Relaxed structures from a DFT study of these cases:
- the reaction Sn* + F* + CH3OH(g) → Sn(OCH3)* + HF(g) at a top Sn atom (originally bonded to 5 O and 1 F) on fluorinated rutile SnO2(110), with 9.3 F per nm²
- the reaction Sn(OCH3)* + 3 F* → Sn vacancy + SnF3(OCH3)(g) at a top Sn atom (originally bonded to 5 O and 1 F) on fluorinated rutile SnO2(110), with 9.3 F per nm²
- the reaction Sn* + 4 F* → Sn vacancy + SnF4(g) at a top Sn atom (originally bonded to 5 O and 1 F) on fluorinated rutile SnO2(110), with 9.3 F per nm²
- the reaction Sn* + 4 F* + CH3OH(g) → Sn vacancy + SnF3(OCH3)(g) + HF(g) at a top Sn atom (originally bonded to 5 O and 1 F) on fluorinated rutile SnO2(110), with 9.3 F per nm²
- the reaction Sn* + F* + Si(CH3)3(OCH3)(g) → Sn(OCH3)* + SiF(CH3)3(g) at a top Sn atom (originally bonded to 5 O and 1 F) on fluorinated rutile SnO2(110), with 9.3 F per nm²
- the reaction Sn* + 4 F* + Si(CH3)3(OCH3)(g) → Sn vacancy + SnF3(OCH3)(g) + SiF(CH3)3(g) at a top Sn atom (originally bonded to 5 O and 1 F) on fluorinated rutile SnO2(110), with 9.3 F per nm²
- a top Sn atom (originally bonded to 5 O and 1 F) carrying 1 OCH3 (the surface has 1 F fewer) on fluorinated rutile SnO2(110), with 9.3 F per nm²

They can include metastable forms and reference structures, such as a clean host or a free molecule. Learned potentials proposed many of the starting structures, and made any amorphous part.

A slab (CF23H3O85Sn48), relaxed in r2SCAN+rVV10 with the first 78 atoms held:
160
Lattice="11.7086 0 0 4.0184 10.9974 0 0 0 35" pbc="T T F"
F 2.622 1.834 6.001
F 5.241 3.667 6.001
F 7.865 5.499 6.001
F 10.487 7.33 6.001
F 13.108 9.16 6
F 4.019 10.996 6
F 7.162 0.92 6.77
F 9.783 2.751 6.77
F 12.404 4.586 6.769
F 3.317 6.419 6.77
F 5.939 8.251 6.77
F 8.559 10.085 6.769
Sn 11.705 0.003 7.896
Sn 2.618 1.837 7.897
Sn 5.239 3.67 7.898
Sn 7.86 5.502 7.898
Sn 10.481 7.336 7.897
Sn 13.102 9.168 7.897
O 9.626 0.187 8.003
O 4.697 1.655 8.011
O 12.247 2.02 8.004
O 7.318 3.487 8.01
O 3.159 3.853 8.006
O 9.939 5.321 8.011
O 5.781 5.686 8.006
O 12.56 7.154 8.012
O 8.402 7.519 8.005
O 3.473 8.987 8.01
O 11.023 9.352 8.005
O 6.094 10.82 8.011
Sn 5.851 0.004 8.1
Sn 8.472 1.837 8.101
Sn 11.093 3.67 8.098
Sn 13.714 5.503 8.1
Sn 4.627 7.336 8.1
Sn 7.248 9.169 8.099
O 7.161 0.921 9.353
O 9.782 2.755 9.352
O 12.402 4.587 9.352
O 3.316 6.42 9.352
O 5.937 8.254 9.352
O 8.558 10.087 9.352
O 11.704 0.006 9.982
O 2.617 1.838 9.983
O 5.239 3.671 9.983
O 7.86 5.503 9.983
O 10.481 7.336 9.983
O 13.102 9.17 9.983
Sn 1.308 0.92 11.277
Sn 3.929 2.753 11.277
Sn 6.55 4.586 11.278
Sn 9.171 6.419 11.278
Sn 11.792 8.252 11.277
Sn 14.413 10.085 11.277
O 9.217 0.772 11.363
Sn 7.162 0.921 11.416
O 5.106 1.071 11.364
O 11.839 2.604 11.364
Sn 9.783 2.753 11.415
O 7.727 2.903 11.363
O 2.751 4.437 11.364
Sn 12.404 4.586 11.414
O 10.348 4.736 11.364
O 5.373 6.27 11.362
Sn 3.317 6.42 11.415
O 12.969 6.569 11.362
O 7.994 8.103 11.363
Sn 5.938 8.252 11.415
O 3.882 8.402 11.363
O 10.614 9.936 11.362
Sn 8.559 10.085 11.415
O 6.503 10.235 11.362
O 11.706 0.004 12.594
O 2.618 1.837 12.595
O 5.239 3.671 12.595
O 7.86 5.504 12.595
O 10.482 7.336 12.595
O 13.102 9.169 12.594
O 7.16 0.923 13.459
O 9.776 2.754 13.455
O 12.402 4.59 13.453
O 3.314 6.423 13.454
O 5.936 8.255 13.453
O 8.561 10.091 13.455
Sn 11.705 0.006 14.63
Sn 2.616 1.839 14.631
Sn 5.237 3.673 14.632
Sn 7.859 5.505 14.632
Sn 10.48 7.337 14.631
Sn 13.101 9.171 14.63
O 9.65 0.154 14.685
O 4.672 1.69 14.692
O 12.27 1.988 14.676
O 7.294 3.523 14.692
O 3.181 3.822 14.679
O 9.915 5.354 14.687
O 5.803 5.655 14.679
O 12.536 7.188 14.688
O 8.425 7.487 14.676
O 3.449 9.021 14.688
O 11.046 9.318 14.685
O 6.071 10.854 14.687
Sn 5.853 0.008 14.782
Sn 8.468 1.837 14.783
Sn 11.092 3.669 14.766
Sn 13.713 5.504 14.771
Sn 4.627 7.338 14.771
Sn 7.25 9.17 14.767
O 7.168 0.912 16.084
O 9.793 2.746 16.066
O 12.402 4.585 16.065
O 3.317 6.419 16.065
O 5.94 8.254 16.065
O 8.563 10.074 16.066
O 11.706 0.012 16.693
O 2.599 1.853 16.692
O 5.227 3.688 16.691
O 7.852 5.526 16.693
O 10.474 7.338 16.693
O 13.099 9.174 16.692
Sn 1.304 0.927 17.949
Sn 3.922 2.759 17.94
Sn 6.547 4.594 17.94
Sn 9.166 6.425 17.949
Sn 11.789 8.252 17.938
Sn 14.414 10.088 17.938
O 5.06 1.105 17.994
O 7.71 2.958 17.994
O 10.32 4.772 18.044
O 12.943 6.604 18.036
O 3.858 8.439 18.036
O 6.479 10.274 18.044
O 9.247 0.737 18.075
O 11.855 2.575 18.057
O 2.769 4.41 18.05
Sn 12.399 4.59 18.15
O 5.392 6.244 18.05
Sn 3.314 6.424 18.15
O 8.015 8.077 18.057
Sn 5.937 8.258 18.15
O 10.637 9.897 18.075
Sn 7.149 0.939 18.19
Sn 9.776 2.758 18.15
Sn 8.557 10.093 18.15
F 0 0 19.279
F 2.614 1.842 19.278
F 5.236 3.675 19.268
F 7.857 5.508 19.278
F 10.485 7.331 19.279
F 13.112 9.155 19.273
F 12.392 4.601 20.049
F 3.304 6.438 20.049
F 5.929 8.268 20.049
O 6.989 1.166 20.11
F 9.762 2.747 20.053
F 8.573 10.101 20.053
H 8.682 0.318 20.997
H 11.233 10.281 20.994
C 7.591 0.308 21.07
H 7.312 0.701 22.049

A slab (CF23H3O85Sn48), relaxed in r2SCAN+rVV10 with the first 78 atoms held:
160
Lattice="11.7086 0 0 4.0184 10.9974 0 0 0 35" pbc="T T F"
F 2.622 1.834 6.001
F 5.241 3.667 6.001
F 7.865 5.499 6.001
F 10.487 7.33 6.001
F 13.108 9.16 6
F 4.019 10.996 6
F 7.162 0.92 6.77
F 9.783 2.751 6.77
F 12.404 4.586 6.769
F 3.317 6.419 6.77
F 5.939 8.251 6.77
F 8.559 10.085 6.769
Sn 11.705 0.003 7.896
Sn 2.618 1.837 7.897
Sn 5.239 3.67 7.898
Sn 7.86 5.502 7.898
Sn 10.481 7.336 7.897
Sn 13.102 9.168 7.897
O 9.626 0.187 8.003
O 4.697 1.655 8.011
O 12.247 2.02 8.004
O 7.318 3.487 8.01
O 3.159 3.853 8.006
O 9.939 5.321 8.011
O 5.781 5.686 8.006
O 12.56 7.154 8.012
O 8.402 7.519 8.005
O 3.473 8.987 8.01
O 11.023 9.352 8.005
O 6.094 10.82 8.011
Sn 5.851 0.004 8.1
Sn 8.472 1.837 8.101
Sn 11.093 3.67 8.098
Sn 13.714 5.503 8.1
Sn 4.627 7.336 8.1
Sn 7.248 9.169 8.099
O 7.161 0.921 9.353
O 9.782 2.755 9.352
O 12.402 4.587 9.352
O 3.316 6.42 9.352
O 5.937 8.254 9.352
O 8.558 10.087 9.352
O 11.704 0.006 9.982
O 2.617 1.838 9.983
O 5.239 3.671 9.983
O 7.86 5.503 9.983
O 10.481 7.336 9.983
O 13.102 9.17 9.983
Sn 1.308 0.92 11.277
Sn 3.929 2.753 11.277
Sn 6.55 4.586 11.278
Sn 9.171 6.419 11.278
Sn 11.792 8.252 11.277
Sn 14.413 10.085 11.277
O 9.217 0.772 11.363
Sn 7.162 0.921 11.416
O 5.106 1.071 11.364
O 11.839 2.604 11.364
Sn 9.783 2.753 11.415
O 7.727 2.903 11.363
O 2.751 4.437 11.364
Sn 12.404 4.586 11.414
O 10.348 4.736 11.364
O 5.373 6.27 11.362
Sn 3.317 6.42 11.415
O 12.969 6.569 11.362
O 7.994 8.103 11.363
Sn 5.938 8.252 11.415
O 3.882 8.402 11.363
O 10.614 9.936 11.362
Sn 8.559 10.085 11.415
O 6.503 10.235 11.362
O 11.706 0.004 12.594
O 2.618 1.837 12.595
O 5.239 3.671 12.595
O 7.86 5.504 12.595
O 10.482 7.336 12.595
O 13.102 9.169 12.594
O 7.16 0.923 13.459
O 9.776 2.754 13.455
O 12.402 4.59 13.453
O 3.314 6.423 13.454
O 5.936 8.256 13.453
O 8.561 10.091 13.454
Sn 11.705 0.006 14.63
Sn 2.616 1.839 14.631
Sn 5.237 3.673 14.632
Sn 7.859 5.505 14.632
Sn 10.48 7.337 14.631
Sn 13.101 9.171 14.63
O 9.649 0.154 14.685
O 4.672 1.69 14.692
O 12.269 1.988 14.675
O 7.294 3.523 14.691
O 3.181 3.822 14.679
O 9.915 5.354 14.687
O 5.803 5.655 14.679
O 12.536 7.188 14.688
O 8.425 7.487 14.676
O 3.449 9.021 14.688
O 11.046 9.319 14.685
O 6.071 10.854 14.687
Sn 5.853 0.008 14.782
Sn 8.468 1.837 14.782
Sn 11.091 3.669 14.767
Sn 13.713 5.504 14.771
Sn 4.627 7.338 14.771
Sn 7.25 9.171 14.767
O 7.168 0.913 16.084
O 9.792 2.746 16.066
O 12.402 4.584 16.065
O 3.317 6.419 16.065
O 5.941 8.253 16.065
O 8.563 10.073 16.065
O 11.706 0.012 16.693
O 2.599 1.854 16.692
O 5.227 3.688 16.691
O 7.852 5.525 16.693
O 10.474 7.338 16.693
O 13.099 9.174 16.692
Sn 1.304 0.927 17.949
Sn 3.922 2.759 17.94
Sn 6.547 4.594 17.941
Sn 9.167 6.425 17.949
Sn 11.789 8.253 17.937
Sn 14.414 10.088 17.937
O 5.06 1.105 17.993
O 7.71 2.957 17.997
O 10.32 4.772 18.045
O 12.943 6.604 18.034
O 3.858 8.439 18.033
O 6.479 10.274 18.044
O 9.247 0.737 18.074
O 11.856 2.575 18.058
O 2.769 4.41 18.05
Sn 12.399 4.59 18.15
O 5.392 6.244 18.05
Sn 3.313 6.424 18.149
O 8.015 8.077 18.058
Sn 5.936 8.258 18.15
O 10.637 9.897 18.074
Sn 8.557 10.093 18.15
Sn 7.149 0.939 18.19
Sn 9.776 2.758 18.151
F 2.614 1.842 19.278
F 5.235 3.676 19.268
F 7.857 5.509 19.279
F 10.485 7.332 19.28
F 13.113 9.154 19.272
F 4.018 10.996 19.279
F 12.393 4.604 20.049
F 3.302 6.44 20.048
F 5.926 8.27 20.049
O 6.991 1.164 20.11
F 9.766 2.746 20.054
F 8.574 10.101 20.053
H 8.653 0.281 21.019
H 11.195 10.262 20.966
C 7.56 0.283 21.069
H 7.262 0.662 22.047
